Relaxed structures from a DFT study of Si2Cl6 adsorbed on Si-terminated CoSi2(111) precovered with 2.0 Co(Cp) per nm²

They can include metastable forms and reference structures, such as a clean host or a free molecule. Learned potentials proposed many of the starting structures, and made any amorphous part.

A slab (C15Cl6Co51H15Si98), relaxed in rev-vdW-DF2 with the first 72 atoms held:
185
Lattice="13.1029 0 0 -6.5515 11.3475 0 0 0 30" pbc="T T F"
Si 4.368 0 6
Si 10.919 0 6
Si 1.092 1.891 6
Si 7.643 1.891 6
Si -2.184 3.783 6
Si 4.368 3.783 6
Si 1.092 5.674 6
Si 7.643 5.674 6
Si -2.184 7.565 6
Si 4.368 7.565 6
Si -5.46 9.456 6
Si 1.092 9.456 6
Co 2.184 0 6.772
Co 8.735 0 6.772
Co -1.092 1.891 6.772
Co 5.46 1.891 6.772
Co 2.184 3.783 6.772
Co 8.735 3.783 6.772
Co -1.092 5.674 6.772
Co 5.459 5.674 6.772
Co -4.368 7.565 6.772
Co 2.184 7.565 6.772
Co -1.092 9.456 6.772
Co 5.459 9.456 6.772
Si 0 0 7.544
Si 6.551 0 7.544
Si 3.276 1.891 7.544
Si 9.827 1.891 7.544
Si 0 3.783 7.544
Si 6.551 3.783 7.544
Si -3.276 5.674 7.544
Si 3.276 5.674 7.544
Si 0 7.565 7.544
Si 6.551 7.565 7.544
Si -3.276 9.456 7.544
Si 3.276 9.456 7.544
Si 2.184 0 9.088
Si 8.735 0 9.088
Si -1.092 1.891 9.088
Si 5.46 1.891 9.088
Si 2.184 3.783 9.088
Si 8.735 3.783 9.088
Si -1.092 5.674 9.088
Si 5.459 5.674 9.088
Si -4.368 7.565 9.088
Si 2.184 7.565 9.088
Si -1.092 9.456 9.088
Si 5.459 9.456 9.088
Co 0 0 9.861
Co 6.551 0 9.861
Co 3.276 1.891 9.861
Co 9.827 1.891 9.861
Co 0 3.783 9.861
Co 6.551 3.783 9.861
Co -3.276 5.674 9.861
Co 3.276 5.674 9.861
Co 0 7.565 9.861
Co 6.551 7.565 9.861
Co -3.276 9.456 9.861
Co 3.276 9.456 9.861
Si 4.368 0 10.633
Si 10.919 0 10.633
Si 1.092 1.891 10.633
Si 7.643 1.891 10.633
Si -2.184 3.783 10.633
Si 4.368 3.783 10.633
Si 1.092 5.674 10.633
Si 7.643 5.674 10.633
Si -2.184 7.565 10.633
Si 4.368 7.565 10.633
Si -5.46 9.456 10.633
Si 1.092 9.456 10.633
Si 0.002 0 12.184
Si 6.565 0.001 12.182
Si 3.277 1.898 12.178
Si 9.828 1.892 12.184
Si -0.004 3.772 12.184
Si 6.546 3.78 12.179
Si -3.268 5.677 12.178
Si 3.282 5.67 12.18
Si -0.004 7.568 12.18
Si 6.548 7.576 12.182
Si -3.273 9.449 12.179
Si 3.278 9.458 12.184
Co 4.37 0.002 12.908
Co 10.921 0.001 12.946
Co 1.093 5.672 12.907
Co 7.645 5.676 12.907
Co 1.098 1.89 12.955
Co 7.642 1.898 12.956
Co -2.186 3.785 12.956
Co 4.37 3.782 12.963
Co -2.183 7.565 12.962
Co 4.367 7.563 12.953
Co -5.451 9.458 12.955
Co 1.093 9.453 12.953
Si 2.19 0.001 13.711
Si 8.739 0.001 13.723
Si -1.091 1.889 13.727
Si 5.463 1.891 13.725
Si 2.184 3.781 13.72
Si 8.736 3.787 13.71
Si -1.09 5.671 13.72
Si 5.461 5.678 13.72
Si -4.367 7.567 13.722
Si 2.183 7.561 13.706
Si -1.087 9.458 13.719
Si 5.46 9.459 13.725
Si 1.091 5.669 15.152
Si 7.642 5.672 15.151
Si -2.182 11.344 15.153
Si 1.096 1.881 15.258
Si 7.647 1.893 15.258
Si 4.366 3.777 15.261
Si 10.913 3.779 15.257
Si -2.183 7.558 15.26
Si 4.36 7.565 15.257
Si 1.099 9.447 15.256
Si -5.459 9.459 15.258
Si 4.368 11.343 15.256
Co 12.009 1.881 16.049
Co 8.703 3.833 16.037
Co 2.152 7.507 16.032
Co 5.457 9.457 16.044
Co -4.305 11.342 16.039
Co 2.189 11.345 16.041
Co 5.42 1.832 16.063
Co 2.155 3.837 16.057
Co -1.025 5.674 16.058
Co 5.524 5.664 16.055
Co 8.707 7.5 16.058
Co -1.128 9.504 16.053
Si 6.529 3.727 16.649
Si 3.333 5.678 16.645
Si -3.309 9.405 16.643
Si 0.016 0.001 16.69
Si 3.24 1.932 16.657
Si 9.824 1.905 16.683
Si -0.02 3.743 16.661
Si -3.218 5.662 16.652
Si -0.02 7.614 16.65
Si 6.531 7.595 16.662
Si 3.269 9.441 16.693
Si 0.039 11.342 16.661
Co 1.107 5.684 17.774
Co 7.652 5.657 17.779
Co -2.199 11.332 17.78
H -4.504 11.068 19.446
C 5.242 0.778 19.497
C 3.843 1.073 19.492
H 6.053 1.502 19.509
H 3.401 2.066 19.533
H 1.387 3.394 19.456
H 8.654 3.571 19.457
H 5.986 4.062 19.498
C 1.266 4.473 19.467
C 8.183 4.551 19.473
H -0.967 4.706 19.488
C 6.775 4.811 19.477
C 0.016 5.17 19.481
H 3.382 5.233 19.482
C 2.315 5.445 19.463
C 8.862 5.81 19.479
H -3.164 5.956 19.507
C 6.585 6.228 19.485
C 0.294 6.574 19.483
C 1.715 6.744 19.469
H 5.631 6.749 19.497
C 7.876 6.845 19.484
H -0.444 7.373 19.517
H 2.245 7.694 19.453
H 8.068 7.915 19.488
H -2.685 9.056 19.469
C -2.462 10.121 19.463
H -0.211 10.165 19.489
C -1.156 10.703 19.48
C -3.423 11.182 19.47
Cl 8.915 0.571 19.843
Cl 5.766 9.862 19.999
Cl -0.387 1.639 21.106
Si 5.359 11.147 21.542
Si 9.586 0.01 21.697
Cl 2.21 9.537 22.181
Cl 9.069 1.399 23.114
Cl 6.165 10.453 23.294

A slab (C15Cl6Co51H15Si98), relaxed in rev-vdW-DF2 with the first 72 atoms held:
185
Lattice="13.1029 0 0 -6.5515 11.3475 0 0 0 30" pbc="T T F"
Si 4.368 0 6
Si 10.919 0 6
Si 1.092 1.891 6
Si 7.643 1.891 6
Si -2.184 3.783 6
Si 4.368 3.783 6
Si 1.092 5.674 6
Si 7.643 5.674 6
Si -2.184 7.565 6
Si 4.368 7.565 6
Si -5.46 9.456 6
Si 1.092 9.456 6
Co 2.184 0 6.772
Co 8.735 0 6.772
Co -1.092 1.891 6.772
Co 5.46 1.891 6.772
Co 2.184 3.783 6.772
Co 8.735 3.783 6.772
Co -1.092 5.674 6.772
Co 5.459 5.674 6.772
Co -4.368 7.565 6.772
Co 2.184 7.565 6.772
Co -1.092 9.456 6.772
Co 5.459 9.456 6.772
Si 0 0 7.544
Si 6.551 0 7.544
Si 3.276 1.891 7.544
Si 9.827 1.891 7.544
Si 0 3.783 7.544
Si 6.551 3.783 7.544
Si -3.276 5.674 7.544
Si 3.276 5.674 7.544
Si 0 7.565 7.544
Si 6.551 7.565 7.544
Si -3.276 9.456 7.544
Si 3.276 9.456 7.544
Si 2.184 0 9.088
Si 8.735 0 9.088
Si -1.092 1.891 9.088
Si 5.46 1.891 9.088
Si 2.184 3.783 9.088
Si 8.735 3.783 9.088
Si -1.092 5.674 9.088
Si 5.459 5.674 9.088
Si -4.368 7.565 9.088
Si 2.184 7.565 9.088
Si -1.092 9.456 9.088
Si 5.459 9.456 9.088
Co 0 0 9.861
Co 6.551 0 9.861
Co 3.276 1.891 9.861
Co 9.827 1.891 9.861
Co 0 3.783 9.861
Co 6.551 3.783 9.861
Co -3.276 5.674 9.861
Co 3.276 5.674 9.861
Co 0 7.565 9.861
Co 6.551 7.565 9.861
Co -3.276 9.456 9.861
Co 3.276 9.456 9.861
Si 4.368 0 10.633
Si 10.919 0 10.633
Si 1.092 1.891 10.633
Si 7.643 1.891 10.633
Si -2.184 3.783 10.633
Si 4.368 3.783 10.633
Si 1.092 5.674 10.633
Si 7.643 5.674 10.633
Si -2.184 7.565 10.633
Si 4.368 7.565 10.633
Si -5.46 9.456 10.633
Si 1.092 9.456 10.633
Si 0.001 -0.001 12.184
Si 6.564 0.001 12.181
Si 3.277 1.898 12.178
Si 9.828 1.891 12.184
Si -0.005 3.772 12.183
Si 6.545 3.78 12.179
Si -3.269 5.678 12.178
Si 3.282 5.67 12.18
Si -0.005 7.568 12.18
Si 6.547 7.577 12.182
Si -3.274 9.449 12.179
Si 3.277 9.457 12.184
Co 4.371 0 12.907
Co 10.92 0 12.949
Co 1.091 5.671 12.906
Co 7.643 5.677 12.907
Co 1.097 1.891 12.954
Co 7.641 1.896 12.955
Co -2.184 3.786 12.953
Co 4.37 3.782 12.963
Co -2.184 7.566 12.963
Co 4.368 7.563 12.954
Co -5.453 9.456 12.956
Co 1.091 9.454 12.954
Si 2.189 0.001 13.704
Si 8.739 0 13.728
Si 5.462 1.89 13.725
Si 12.01 1.889 13.726
Si 2.183 3.781 13.721
Si 8.735 3.787 13.701
Si -1.091 5.672 13.721
Si 5.46 5.678 13.723
Si -4.368 7.567 13.726
Si 2.183 7.562 13.7
Si -1.087 9.458 13.724
Si 5.459 9.459 13.729
Si 1.09 5.669 15.151
Si 7.64 5.673 15.151
Si -2.182 11.343 15.152
Si 1.093 1.884 15.256
Si 7.643 1.889 15.258
Si 4.365 3.777 15.259
Si 10.916 3.781 15.254
Si -2.184 7.559 15.26
Si 4.362 7.565 15.258
Si 1.097 9.45 15.259
Si 7.643 9.454 15.259
Si 4.366 11.341 15.26
Co 12.008 1.884 16.047
Co 8.704 3.83 16.019
Co 2.152 7.509 16.018
Co -4.309 11.342 16.023
Co 2.187 11.344 16.049
Co 5.417 1.831 16.065
Co 2.155 3.839 16.062
Co -1.025 5.676 16.063
Co 5.525 5.662 16.062
Co 8.707 7.496 16.065
Co -1.132 9.505 16.064
Co 5.456 9.455 16.05
Si 3.234 1.931 16.645
Si 6.532 3.722 16.642
Si -3.218 5.656 16.648
Si 3.333 5.683 16.639
Si -0.018 7.617 16.643
Si -3.315 9.407 16.642
Si 0.015 0.001 16.686
Si 9.823 1.909 16.673
Si -0.021 3.744 16.673
Si 6.531 7.592 16.679
Si 3.268 9.439 16.703
Si 0.036 11.343 16.678
Co 7.649 5.644 17.778
Co 1.107 5.682 17.771
Co -2.207 11.333 17.777
H 2.355 1.211 19.447
H 7.433 3.311 19.446
C 2.267 6.15 19.444
H 3.276 6.555 19.438
H 1.011 8.009 19.449
H -4.038 9.869 19.445
C -3.192 10.552 19.447
C 5.516 0.043 19.511
C 3.276 0.632 19.454
C 4.61 1.15 19.491
H 4.889 2.2 19.495
H -0.108 3.764 19.543
H 2.593 3.925 19.456
C 7.537 4.394 19.452
C 0.476 4.681 19.495
H 9.765 4.66 19.459
C 1.904 4.766 19.471
H 5.41 5.125 19.471
C 8.774 5.11 19.459
C 6.473 5.351 19.481
C -0.043 6.014 19.484
H -1.096 6.286 19.484
C 8.474 6.509 19.491
C 7.051 6.659 19.508
C 1.063 6.922 19.452
H -3.903 7.318 19.492
H -1.413 9.177 19.469
C -1.809 10.19 19.481
H 6.6 0.104 19.573
H 6.507 7.6 19.561
Cl 9.243 0.831 19.877
Cl 6.291 10.462 20.117
Cl 3.904 8.662 21.611
Si 10.212 0.886 21.682
Si 5.056 10.359 21.749
Cl 11.35 2.595 21.793
Cl 8.87 0.864 23.232
Cl 6.152 10.296 23.48

A slab (C15Cl6Co51H15Si98), relaxed in rev-vdW-DF2 with the first 72 atoms held:
185
Lattice="13.1029 0 0 -6.5515 11.3475 0 0 0 30" pbc="T T F"
Si 4.368 0 6
Si 10.919 0 6
Si 1.092 1.891 6
Si 7.643 1.891 6
Si -2.184 3.783 6
Si 4.368 3.783 6
Si 1.092 5.674 6
Si 7.643 5.674 6
Si -2.184 7.565 6
Si 4.368 7.565 6
Si -5.46 9.456 6
Si 1.092 9.456 6
Co 2.184 0 6.772
Co 8.735 0 6.772
Co -1.092 1.891 6.772
Co 5.46 1.891 6.772
Co 2.184 3.783 6.772
Co 8.735 3.783 6.772
Co -1.092 5.674 6.772
Co 5.459 5.674 6.772
Co -4.368 7.565 6.772
Co 2.184 7.565 6.772
Co -1.092 9.456 6.772
Co 5.459 9.456 6.772
Si 0 0 7.544
Si 6.551 0 7.544
Si 3.276 1.891 7.544
Si 9.827 1.891 7.544
Si 0 3.783 7.544
Si 6.551 3.783 7.544
Si -3.276 5.674 7.544
Si 3.276 5.674 7.544
Si 0 7.565 7.544
Si 6.551 7.565 7.544
Si -3.276 9.456 7.544
Si 3.276 9.456 7.544
Si 2.184 0 9.088
Si 8.735 0 9.088
Si -1.092 1.891 9.088
Si 5.46 1.891 9.088
Si 2.184 3.783 9.088
Si 8.735 3.783 9.088
Si -1.092 5.674 9.088
Si 5.459 5.674 9.088
Si -4.368 7.565 9.088
Si 2.184 7.565 9.088
Si -1.092 9.456 9.088
Si 5.459 9.456 9.088
Co 0 0 9.861
Co 6.551 0 9.861
Co 3.276 1.891 9.861
Co 9.827 1.891 9.861
Co 0 3.783 9.861
Co 6.551 3.783 9.861
Co -3.276 5.674 9.861
Co 3.276 5.674 9.861
Co 0 7.565 9.861
Co 6.551 7.565 9.861
Co -3.276 9.456 9.861
Co 3.276 9.456 9.861
Si 4.368 0 10.633
Si 10.919 0 10.633
Si 1.092 1.891 10.633
Si 7.643 1.891 10.633
Si -2.184 3.783 10.633
Si 4.368 3.783 10.633
Si 1.092 5.674 10.633
Si 7.643 5.674 10.633
Si -2.184 7.565 10.633
Si 4.368 7.565 10.633
Si -5.46 9.456 10.633
Si 1.092 9.456 10.633
Si 0 -0.001 12.184
Si 6.564 0.001 12.181
Si 3.277 1.898 12.178
Si 9.827 1.891 12.184
Si -0.005 3.772 12.183
Si 6.545 3.78 12.179
Si -3.27 5.678 12.178
Si 3.281 5.67 12.18
Si -0.005 7.568 12.18
Si 6.546 7.577 12.182
Si -3.275 9.449 12.179
Si 3.277 9.457 12.184
Co 4.371 0.001 12.907
Co 10.92 0 12.949
Co 1.091 5.671 12.906
Co 7.642 5.678 12.906
Co 1.096 1.891 12.954
Co 7.64 1.896 12.955
Co -2.185 3.786 12.953
Co 4.369 3.782 12.963
Co -2.184 7.566 12.963
Co 4.367 7.563 12.954
Co -5.454 9.456 12.956
Co 1.091 9.454 12.954
Si 2.188 0.001 13.704
Si 8.738 0 13.727
Si 5.462 1.891 13.725
Si 12.01 1.889 13.725
Si 2.182 3.781 13.722
Si 8.734 3.787 13.701
Si -1.092 5.672 13.72
Si 5.459 5.678 13.723
Si -4.369 7.567 13.725
Si 2.182 7.562 13.7
Si -1.088 9.458 13.723
Si 5.458 9.459 13.729
Si 1.089 5.669 15.151
Si 7.639 5.673 15.151
Si -2.183 11.343 15.152
Si 1.092 1.884 15.256
Si 7.642 1.889 15.257
Si 4.364 3.778 15.259
Si 10.915 3.781 15.254
Si -2.185 7.559 15.259
Si 4.36 7.564 15.259
Si 1.096 9.45 15.258
Si 7.641 9.455 15.259
Si 4.366 11.341 15.26
Co 12.007 1.884 16.046
Co 8.702 3.831 16.018
Co 2.151 7.508 16.019
Co -4.309 11.342 16.023
Co 2.186 11.344 16.049
Co 5.416 1.831 16.064
Co 2.154 3.84 16.063
Co -1.026 5.676 16.062
Co 5.524 5.662 16.063
Co 8.706 7.497 16.064
Co -1.133 9.506 16.063
Co 5.455 9.455 16.051
Si 3.234 1.931 16.646
Si 6.531 3.722 16.643
Si -3.219 5.656 16.646
Si 3.331 5.683 16.642
Si -0.02 7.617 16.642
Si -3.316 9.407 16.641
Si 0.014 0.001 16.686
Si 9.822 1.909 16.672
Si -0.022 3.745 16.673
Si 6.531 7.593 16.679
Si 3.266 9.439 16.704
Si 0.035 11.343 16.677
Co 7.65 5.646 17.778
Co 1.101 5.682 17.772
Co -2.206 11.332 17.776
H 2.367 1.225 19.449
H 7.423 3.316 19.448
C 2.26 6.139 19.448
H 3.274 6.533 19.445
H 1.025 8.013 19.446
H -4.046 9.88 19.443
C -3.195 10.557 19.446
C 5.52 0.033 19.508
C 3.284 0.638 19.455
C 4.621 1.146 19.491
H 4.908 2.195 19.494
H -0.142 3.781 19.544
H 2.56 3.911 19.464
C 7.534 4.398 19.453
H 9.764 4.649 19.454
C 0.453 4.69 19.496
C 1.882 4.76 19.476
H 5.412 5.141 19.476
C 8.776 5.106 19.456
C 6.476 5.361 19.483
C -0.051 6.029 19.481
H -1.1 6.313 19.479
C 8.484 6.507 19.488
C 7.062 6.666 19.507
C 1.065 6.925 19.451
H -3.888 7.311 19.486
H -1.427 9.169 19.465
C -1.815 10.185 19.478
H 6.604 0.085 19.57
H 6.523 7.61 19.561
Cl 9.235 0.864 19.871
Cl 6.323 10.582 20.148
Cl 3.948 8.701 21.555
Si 10.168 0.913 21.695
Si 5.058 10.42 21.752
Cl 11.255 2.651 21.857
Cl 8.798 0.824 23.218
Cl 6.121 10.347 23.503

A slab (C15Cl6Co51H15Si98), relaxed in rev-vdW-DF2 with the first 72 atoms held:
185
Lattice="13.1029 0 0 -6.5515 11.3475 0 0 0 30" pbc="T T F"
Si 4.368 0 6
Si 10.919 0 6
Si 1.092 1.891 6
Si 7.643 1.891 6
Si -2.184 3.783 6
Si 4.368 3.783 6
Si 1.092 5.674 6
Si 7.643 5.674 6
Si -2.184 7.565 6
Si 4.368 7.565 6
Si -5.46 9.456 6
Si 1.092 9.456 6
Co 2.184 0 6.772
Co 8.735 0 6.772
Co -1.092 1.891 6.772
Co 5.46 1.891 6.772
Co 2.184 3.783 6.772
Co 8.735 3.783 6.772
Co -1.092 5.674 6.772
Co 5.459 5.674 6.772
Co -4.368 7.565 6.772
Co 2.184 7.565 6.772
Co -1.092 9.456 6.772
Co 5.459 9.456 6.772
Si 0 0 7.544
Si 6.551 0 7.544
Si 3.276 1.891 7.544
Si 9.827 1.891 7.544
Si 0 3.783 7.544
Si 6.551 3.783 7.544
Si -3.276 5.674 7.544
Si 3.276 5.674 7.544
Si 0 7.565 7.544
Si 6.551 7.565 7.544
Si -3.276 9.456 7.544
Si 3.276 9.456 7.544
Si 2.184 0 9.088
Si 8.735 0 9.088
Si -1.092 1.891 9.088
Si 5.46 1.891 9.088
Si 2.184 3.783 9.088
Si 8.735 3.783 9.088
Si -1.092 5.674 9.088
Si 5.459 5.674 9.088
Si -4.368 7.565 9.088
Si 2.184 7.565 9.088
Si -1.092 9.456 9.088
Si 5.459 9.456 9.088
Co 0 0 9.861
Co 6.551 0 9.861
Co 3.276 1.891 9.861
Co 9.827 1.891 9.861
Co 0 3.783 9.861
Co 6.551 3.783 9.861
Co -3.276 5.674 9.861
Co 3.276 5.674 9.861
Co 0 7.565 9.861
Co 6.551 7.565 9.861
Co -3.276 9.456 9.861
Co 3.276 9.456 9.861
Si 4.368 0 10.633
Si 10.919 0 10.633
Si 1.092 1.891 10.633
Si 7.643 1.891 10.633
Si -2.184 3.783 10.633
Si 4.368 3.783 10.633
Si 1.092 5.674 10.633
Si 7.643 5.674 10.633
Si -2.184 7.565 10.633
Si 4.368 7.565 10.633
Si -5.46 9.456 10.633
Si 1.092 9.456 10.633
Si -0.005 0.012 12.182
Si 6.547 0.003 12.18
Si 3.278 1.885 12.179
Si 9.829 1.893 12.184
Si 0.001 3.783 12.184
Si 6.565 3.785 12.182
Si -3.276 5.674 12.184
Si 3.277 5.681 12.178
Si -0.006 7.554 12.184
Si 6.545 7.563 12.179
Si -3.27 9.46 12.178
Si 3.281 9.453 12.18
Co -2.183 3.784 12.947
Co 4.372 3.785 12.907
Co -5.46 9.46 12.907
Co 1.091 9.453 12.906
Co 4.368 0.001 12.962
Co 1.099 1.893 12.954
Co 7.643 1.89 12.953
Co 1.096 5.674 12.956
Co 7.641 5.68 12.956
Co -2.186 7.569 12.955
Co 4.369 7.566 12.963
Co 4.367 11.345 12.953
Si 2.183 0.003 13.723
Si -1.092 1.895 13.725
Si 5.463 1.894 13.722
Si 2.189 3.784 13.705
Si 8.739 3.784 13.727
Si -1.093 5.672 13.727
Si 5.463 5.674 13.726
Si -4.368 7.57 13.706
Si 2.183 7.564 13.723
Si -1.092 9.454 13.722
Si 5.46 9.46 13.724
Si 2.182 11.344 13.699
Si 4.369 3.78 15.152
Si 1.09 9.451 15.151
Si 7.64 9.455 15.152
Si 1.092 1.892 15.257
Si 7.646 1.885 15.256
Si 10.918 3.781 15.258
Si 1.092 5.667 15.259
Si 7.646 5.674 15.26
Si -2.189 7.56 15.258
Si 4.365 7.562 15.26
Si -2.184 11.343 15.258
Si 4.362 11.346 15.257
Co 12.007 1.892 16.045
Co 2.244 3.779 16.026
Co 8.739 3.78 16.048
Co -1.096 5.666 16.049
Co 8.703 7.615 16.027
Co 2.152 11.291 16.018
Co 5.419 1.942 16.062
Co 5.418 5.616 16.064
Co 2.155 7.624 16.064
Co 5.525 9.446 16.065
Co -1.025 9.46 16.062
Co -4.396 11.282 16.06
Si 6.533 0.053 16.642
Si 3.237 1.844 16.642
Si 3.235 5.715 16.646
Si 6.532 7.508 16.646
Si -3.217 9.442 16.643
Si 3.332 9.466 16.644
Si -0.02 0.033 16.673
Si 9.817 1.876 16.685
Si 0.015 3.778 16.689
Si 6.59 3.779 16.675
Si -3.283 5.685 16.695
Si -0.021 7.528 16.674
Co 4.356 3.777 17.777
Co -5.454 9.448 17.777
Co 1.097 9.468 17.776
H 0.071 0.135 19.545
H 7.463 0.446 19.452
H 4.98 1.567 19.473
H 2.42 2.481 19.458
C 4.671 2.61 19.481
C 3.322 3.088 19.459
C 5.546 3.741 19.499
H 6.633 3.711 19.547
C 3.363 4.517 19.461
C 4.736 4.92 19.483
H 2.499 5.177 19.462
H 5.099 5.945 19.475
H 7.318 7.151 19.469
H -0.07 7.515 19.55
H 2.628 7.764 19.476
C 7.481 8.226 19.464
H -3.382 8.374 19.451
C 0.487 8.45 19.5
C 1.911 8.581 19.483
C -4.347 8.875 19.456
H 5.397 9.067 19.484
C 6.47 9.238 19.489
C -0.074 9.765 19.48
H -1.135 10.003 19.472
C 2.229 9.976 19.456
C -4.574 10.288 19.475
H 3.226 10.41 19.454
C -5.986 10.514 19.498
C 1.001 10.709 19.454
H -3.807 11.059 19.462
Cl 10.484 1.956 20.277
Cl -0.346 4.429 20.309
Cl 9.484 5.155 20.461
Si -2.17 3.814 21.012
Si -2.068 3.691 23.341
Cl -0.605 2.358 23.874
Cl 9.23 3.058 24.075
Cl -1.625 5.538 24.11
